Relaxed structures from a DFT study of CH3C(O)2CHC(CH)O adsorbed on Ru(10-15)

They can include metastable forms and reference structures, such as a clean host or a free molecule. Learned potentials proposed many of the starting structures, and made any amorphous part.

A slab (C5H5O3Ru80), relaxed in rev-vdW-DF2 with the first 40 atoms held:
93
Lattice="12.5651 0 0 -1.1695 10.7792 0 0 0 25" pbc="T T F"
Ru 6.883 0.747 6
Ru 6.591 3.442 6
Ru 6.299 6.136 6
Ru 6.006 8.831 6
Ru 0.308 0.034 6.134
Ru 0.016 2.728 6.134
Ru -0.276 5.423 6.134
Ru -0.569 8.118 6.134
Ru 4.544 1.856 6.803
Ru 4.252 4.551 6.803
Ru 3.96 7.246 6.803
Ru 3.667 9.941 6.803
Ru 10.535 1.143 6.937
Ru 10.242 3.838 6.937
Ru 9.95 6.533 6.937
Ru 9.657 9.227 6.937
Ru 2.498 0.271 7.607
Ru 2.205 2.966 7.607
Ru 1.913 5.661 7.607
Ru 1.621 8.355 7.607
Ru 8.196 2.252 7.741
Ru 7.903 4.947 7.741
Ru 7.611 7.642 7.741
Ru 7.318 10.337 7.741
Ru 0.159 1.381 8.411
Ru -0.134 4.075 8.411
Ru -0.426 6.77 8.411
Ru -0.718 9.465 8.411
Ru 6.149 0.667 8.544
Ru 5.857 3.362 8.544
Ru 5.564 6.057 8.544
Ru 5.272 8.752 8.544
Ru 10.385 2.49 9.214
Ru 10.092 5.185 9.214
Ru 9.8 7.88 9.214
Ru 9.508 10.574 9.214
Ru 3.81 1.777 9.348
Ru 3.518 4.471 9.348
Ru 3.225 7.166 9.348
Ru 2.933 9.861 9.348
Ru 8.348 0.904 10.004
Ru 8.062 3.601 10.016
Ru 7.776 6.296 10.014
Ru 7.475 8.988 10.027
Ru 1.773 0.193 10.112
Ru 1.477 2.893 10.113
Ru 1.173 5.579 10.113
Ru 0.884 8.275 10.12
Ru 6.005 2.01 10.798
Ru 5.701 4.7 10.79
Ru 5.401 7.407 10.78
Ru 5.117 10.101 10.799
Ru 11.968 1.298 10.936
Ru 11.682 3.995 10.942
Ru 11.394 6.695 10.93
Ru 11.105 9.394 10.938
Ru 3.639 3.114 11.648
Ru 3.32 5.801 11.63
Ru 3.038 8.516 11.628
Ru 3.936 0.415 11.653
Ru 9.622 2.39 11.74
Ru 8.755 10.518 11.716
Ru 9.29 5.075 11.789
Ru 9.015 7.82 11.812
Ru 1.574 1.541 12.321
Ru 1.272 4.234 12.338
Ru 1.004 6.898 12.341
Ru 0.734 9.646 12.338
Ru 7.555 0.837 12.461
Ru 7.24 3.469 12.464
Ru 6.926 6.202 12.473
Ru 6.637 8.895 12.505
Ru 11.897 2.634 13.087
Ru 11.598 5.368 13.09
Ru 11.369 8.056 13.055
Ru 11.039 10.767 13.088
Ru 5.306 1.928 13.221
Ru 4.983 4.571 13.233
Ru 4.627 7.286 13.23
Ru 4.402 10.057 13.252
O 9.588 5.415 13.891
C 9.557 7.835 13.917
C 8.893 6.576 14.095
C 7.518 6.432 14.546
H 9.104 8.67 14.469
O 6.968 8.83 14.48
O 5.337 7.274 15.025
H 7.339 5.5 15.098
C 6.724 7.623 15.151
C 7.027 7.823 16.634
H 8.092 8.055 16.773
H 6.425 8.659 17.014
H 6.779 6.914 17.199

A slab (C5H5O3Ru80), relaxed in rev-vdW-DF2 with the first 40 atoms held:
93
Lattice="12.5651 0 0 -1.1695 10.7792 0 0 0 25" pbc="T T F"
Ru 6.883 0.747 6
Ru 6.591 3.442 6
Ru 6.299 6.136 6
Ru 6.006 8.831 6
Ru 0.308 0.034 6.134
Ru 0.016 2.728 6.134
Ru -0.276 5.423 6.134
Ru -0.569 8.118 6.134
Ru 4.544 1.856 6.803
Ru 4.252 4.551 6.803
Ru 3.96 7.246 6.803
Ru 3.667 9.941 6.803
Ru 10.535 1.143 6.937
Ru 10.242 3.838 6.937
Ru 9.95 6.533 6.937
Ru 9.657 9.227 6.937
Ru 2.498 0.271 7.607
Ru 2.205 2.966 7.607
Ru 1.913 5.661 7.607
Ru 1.621 8.355 7.607
Ru 8.196 2.252 7.741
Ru 7.903 4.947 7.741
Ru 7.611 7.642 7.741
Ru 7.318 10.337 7.741
Ru 0.159 1.381 8.411
Ru -0.134 4.075 8.411
Ru -0.426 6.77 8.411
Ru -0.718 9.465 8.411
Ru 6.149 0.667 8.544
Ru 5.857 3.362 8.544
Ru 5.564 6.057 8.544
Ru 5.272 8.752 8.544
Ru 10.385 2.49 9.214
Ru 10.092 5.185 9.214
Ru 9.8 7.88 9.214
Ru 9.508 10.574 9.214
Ru 3.81 1.777 9.348
Ru 3.518 4.471 9.348
Ru 3.225 7.166 9.348
Ru 2.933 9.861 9.348
Ru 8.354 0.906 10.04
Ru 8.076 3.601 9.995
Ru 7.764 6.296 10.01
Ru 7.47 8.99 10.006
Ru 1.765 0.188 10.114
Ru 1.472 2.88 10.12
Ru 1.176 5.575 10.112
Ru 0.895 8.271 10.114
Ru 5.981 2.002 10.777
Ru 5.683 4.723 10.794
Ru 5.416 7.407 10.795
Ru 5.128 10.093 10.794
Ru 11.981 1.295 10.944
Ru 11.686 3.985 10.934
Ru 11.397 6.691 10.94
Ru 11.091 9.381 10.935
Ru 3.924 0.423 11.638
Ru 3.623 3.121 11.64
Ru 3.06 8.514 11.649
Ru 3.34 5.814 11.65
Ru 9.037 7.812 11.731
Ru 8.758 10.465 11.727
Ru 9.601 2.375 11.816
Ru 9.301 5.131 11.767
Ru 1.606 1.524 12.335
Ru 1.284 4.233 12.342
Ru 0.997 6.922 12.335
Ru 0.693 9.608 12.327
Ru 7.249 3.565 12.419
Ru 7.527 0.828 12.5
Ru 6.927 6.252 12.461
Ru 6.678 8.896 12.466
Ru 11.894 2.639 13.078
Ru 11.634 5.33 13.085
Ru 11.317 8.064 13.087
Ru 11.042 10.716 13.09
Ru 4.724 7.319 13.223
Ru 4.402 9.974 13.222
Ru 5.313 1.879 13.267
Ru 5.015 4.639 13.286
C 10.011 2.517 13.936
O 9.712 4.914 13.884
C 9.18 3.678 14.116
H 9.708 1.635 14.518
C 7.785 3.768 14.504
O 6.895 1.446 14.581
O 5.496 3.243 14.861
H 7.557 4.774 14.882
C 6.858 2.76 15.168
C 7.016 2.64 16.668
H 8.009 2.227 16.898
H 6.244 1.971 17.07
H 6.923 3.629 17.139

A slab (C5H5O3Ru80), relaxed in rev-vdW-DF2 with the first 40 atoms held:
93
Lattice="12.5651 0 0 -1.1695 10.7792 0 0 0 25" pbc="T T F"
Ru 6.883 0.747 6
Ru 6.591 3.442 6
Ru 6.299 6.136 6
Ru 6.006 8.831 6
Ru 0.308 0.034 6.134
Ru 0.016 2.728 6.134
Ru -0.276 5.423 6.134
Ru -0.569 8.118 6.134
Ru 4.544 1.856 6.803
Ru 4.252 4.551 6.803
Ru 3.96 7.246 6.803
Ru 3.667 9.941 6.803
Ru 10.535 1.143 6.937
Ru 10.242 3.838 6.937
Ru 9.95 6.533 6.937
Ru 9.657 9.227 6.937
Ru 2.498 0.271 7.607
Ru 2.205 2.966 7.607
Ru 1.913 5.661 7.607
Ru 1.621 8.355 7.607
Ru 8.196 2.252 7.741
Ru 7.903 4.947 7.741
Ru 7.611 7.642 7.741
Ru 7.318 10.337 7.741
Ru 0.159 1.381 8.411
Ru -0.134 4.075 8.411
Ru -0.426 6.77 8.411
Ru -0.718 9.465 8.411
Ru 6.149 0.667 8.544
Ru 5.857 3.362 8.544
Ru 5.564 6.057 8.544
Ru 5.272 8.752 8.544
Ru 10.385 2.49 9.214
Ru 10.092 5.185 9.214
Ru 9.8 7.88 9.214
Ru 9.508 10.574 9.214
Ru 3.81 1.777 9.348
Ru 3.518 4.471 9.348
Ru 3.225 7.166 9.348
Ru 2.933 9.861 9.348
Ru 8.357 0.913 10.023
Ru 8.075 3.603 10.026
Ru 7.777 6.296 10.044
Ru 7.469 8.993 10.005
Ru 1.762 0.195 10.109
Ru 1.47 2.888 10.111
Ru 1.174 5.584 10.109
Ru 0.891 8.275 10.113
Ru 5.981 2.007 10.783
Ru 5.689 4.713 10.775
Ru 5.423 7.405 10.793
Ru 5.119 10.097 10.799
Ru 11.988 1.295 10.935
Ru 11.695 3.996 10.918
Ru 11.391 6.701 10.934
Ru 11.092 9.385 10.931
Ru 3.913 0.398 11.611
Ru 3.625 3.122 11.632
Ru 3.322 5.807 11.645
Ru 3.06 8.519 11.641
Ru 9.046 7.825 11.73
Ru 8.753 10.477 11.732
Ru 9.6 2.384 11.812
Ru 9.293 5.115 11.801
Ru 1.597 1.536 12.332
Ru 1.274 4.231 12.336
Ru 0.995 6.92 12.336
Ru 0.696 9.615 12.323
Ru 7.513 0.781 12.47
Ru 7.256 3.458 12.463
Ru 6.961 6.222 12.495
Ru 6.671 8.915 12.463
Ru 11.95 2.661 13.067
Ru 11.62 5.366 13.072
Ru 11.32 8.07 13.083
Ru 11.036 10.717 13.082
Ru 4.674 7.375 13.211
Ru 4.434 10.044 13.231
Ru 5.272 1.901 13.269
Ru 5.006 4.742 13.287
O 10.107 2.668 13.911
O 9.72 4.99 13.878
C 8.002 3.351 14.513
C 9.459 3.781 14.565
C 5.492 3.26 14.742
C 6.762 4.035 14.703
O 6.555 5.376 14.684
H 7.935 2.312 14.859
H 4.852 3.308 15.638
H 11.087 4.103 15.943
C 10.004 3.903 15.982
H 9.832 2.971 16.536
H 9.503 4.735 16.497

A slab (C5H5O3Ru80), relaxed in rev-vdW-DF2 with the first 40 atoms held:
93
Lattice="12.5651 0 0 -1.1695 10.7792 0 0 0 25" pbc="T T F"
Ru 6.883 0.747 6
Ru 6.591 3.442 6
Ru 6.299 6.136 6
Ru 6.006 8.831 6
Ru 0.308 0.034 6.134
Ru 0.016 2.728 6.134
Ru -0.276 5.423 6.134
Ru -0.569 8.118 6.134
Ru 4.544 1.856 6.803
Ru 4.252 4.551 6.803
Ru 3.96 7.246 6.803
Ru 3.667 9.941 6.803
Ru 10.535 1.143 6.937
Ru 10.242 3.838 6.937
Ru 9.95 6.533 6.937
Ru 9.657 9.227 6.937
Ru 2.498 0.271 7.607
Ru 2.205 2.966 7.607
Ru 1.913 5.661 7.607
Ru 1.621 8.355 7.607
Ru 8.196 2.252 7.741
Ru 7.903 4.947 7.741
Ru 7.611 7.642 7.741
Ru 7.318 10.337 7.741
Ru 0.159 1.381 8.411
Ru -0.134 4.075 8.411
Ru -0.426 6.77 8.411
Ru -0.718 9.465 8.411
Ru 6.149 0.667 8.544
Ru 5.857 3.362 8.544
Ru 5.564 6.057 8.544
Ru 5.272 8.752 8.544
Ru 10.385 2.49 9.214
Ru 10.092 5.185 9.214
Ru 9.8 7.88 9.214
Ru 9.508 10.574 9.214
Ru 3.81 1.777 9.348
Ru 3.518 4.471 9.348
Ru 3.225 7.166 9.348
Ru 2.933 9.861 9.348
Ru 8.35 0.91 10.007
Ru 8.06 3.603 9.99
Ru 7.749 6.286 9.996
Ru 7.481 8.992 10.012
Ru 1.762 0.191 10.119
Ru 1.477 2.885 10.108
Ru 1.182 5.581 10.111
Ru 0.892 8.281 10.105
Ru 5.989 2.005 10.796
Ru 5.697 4.716 10.816
Ru 5.406 7.405 10.797
Ru 5.118 10.098 10.794
Ru 11.71 3.979 10.939
Ru 11.416 6.697 10.94
Ru 11.972 1.31 10.962
Ru 11.097 9.37 10.966
Ru 3.933 0.432 11.634
Ru 3.641 3.115 11.634
Ru 3.347 5.813 11.632
Ru 3.059 8.519 11.635
Ru 9.044 7.808 11.75
Ru 8.751 10.502 11.727
Ru 9.654 2.368 11.784
Ru 9.354 5.122 11.825
Ru 1.58 1.531 12.341
Ru 1.332 4.216 12.331
Ru 1.032 6.957 12.33
Ru 0.708 9.624 12.335
Ru 7.529 0.782 12.476
Ru 7.216 3.491 12.508
Ru 6.896 6.226 12.526
Ru 6.651 8.94 12.467
Ru 11.959 2.661 13.147
Ru 11.742 5.372 13.085
Ru 11.377 8.036 13.132
Ru 11.031 10.742 13.11
Ru 5.287 1.925 13.235
Ru 4.974 4.637 13.244
Ru 4.706 7.333 13.229
Ru 4.423 10.025 13.234
C 9.203 3.661 13.322
O 8.794 6.44 13.395
H 8.198 3.529 14.021
C 10.248 3.971 14.342
O 10.262 7.677 14.733
C 10.504 5.318 14.805
C 9.549 6.513 14.752
O 10.921 2.936 14.858
H 11.168 5.378 15.679
H 7.829 7.41 15.673
H 7.857 5.619 15.76
C 8.471 6.529 15.817
H 8.942 6.586 16.808

A slab (C5H5O3Ru80), relaxed in rev-vdW-DF2 with the first 40 atoms held:
93
Lattice="12.5651 0 0 -1.1695 10.7792 0 0 0 25" pbc="T T F"
Ru 6.883 0.747 6
Ru 6.591 3.442 6
Ru 6.299 6.136 6
Ru 6.006 8.831 6
Ru 0.308 0.034 6.134
Ru 0.016 2.728 6.134
Ru -0.276 5.423 6.134
Ru -0.569 8.118 6.134
Ru 4.544 1.856 6.803
Ru 4.252 4.551 6.803
Ru 3.96 7.246 6.803
Ru 3.667 9.941 6.803
Ru 10.535 1.143 6.937
Ru 10.242 3.838 6.937
Ru 9.95 6.533 6.937
Ru 9.657 9.227 6.937
Ru 2.498 0.271 7.607
Ru 2.205 2.966 7.607
Ru 1.913 5.661 7.607
Ru 1.621 8.355 7.607
Ru 8.196 2.252 7.741
Ru 7.903 4.947 7.741
Ru 7.611 7.642 7.741
Ru 7.318 10.337 7.741
Ru 0.159 1.381 8.411
Ru -0.134 4.075 8.411
Ru -0.426 6.77 8.411
Ru -0.718 9.465 8.411
Ru 6.149 0.667 8.544
Ru 5.857 3.362 8.544
Ru 5.564 6.057 8.544
Ru 5.272 8.752 8.544
Ru 10.385 2.49 9.214
Ru 10.092 5.185 9.214
Ru 9.8 7.88 9.214
Ru 9.508 10.574 9.214
Ru 3.81 1.777 9.348
Ru 3.518 4.471 9.348
Ru 3.225 7.166 9.348
Ru 2.933 9.861 9.348
Ru 8.345 0.909 10.008
Ru 8.054 3.602 10
Ru 7.752 6.297 10.023
Ru 7.475 8.99 10.004
Ru 1.772 0.19 10.123
Ru 1.476 2.882 10.121
Ru 1.179 5.575 10.118
Ru 0.889 8.274 10.12
Ru 6.009 2.027 10.791
Ru 5.704 4.704 10.805
Ru 5.41 7.414 10.802
Ru 5.134 10.093 10.79
Ru 11.964 1.294 10.93
Ru 11.673 3.977 10.907
Ru 11.379 6.694 10.932
Ru 11.088 9.394 10.918
Ru 3.928 0.43 11.646
Ru 3.624 3.124 11.646
Ru 3.346 5.822 11.592
Ru 9.311 5.1 11.747
Ru 9.042 7.804 11.749
Ru 3.04 8.504 11.652
Ru 8.744 10.496 11.745
Ru 9.621 2.406 11.75
Ru 1.572 1.51 12.316
Ru 0.705 9.644 12.316
Ru 1.269 4.218 12.352
Ru 0.989 6.923 12.368
Ru 7.544 0.822 12.469
Ru 7.301 3.503 12.47
Ru 6.954 6.211 12.482
Ru 6.716 8.925 12.467
Ru 11.84 2.606 13.076
Ru 11.454 5.318 13.07
Ru 11.255 8.05 13.117
Ru 11.004 10.756 13.076
Ru 5.309 1.972 13.22
Ru 4.439 10.008 13.217
Ru 4.974 4.598 13.274
Ru 4.686 7.384 13.271
O 1.83 4.47 14.328
C 2.251 5.71 14.339
C 3.744 5.908 14.324
C 1.358 6.832 14.536
H 1.879 7.756 14.812
O 11.888 5.529 14.917
O -0.772 7.841 14.951
C 0.014 6.699 15.294
H 4.144 5.945 15.368
C 0.208 6.682 16.806
H 0.799 5.802 17.092
H 0.724 7.596 17.131
H 11.79 6.632 17.293
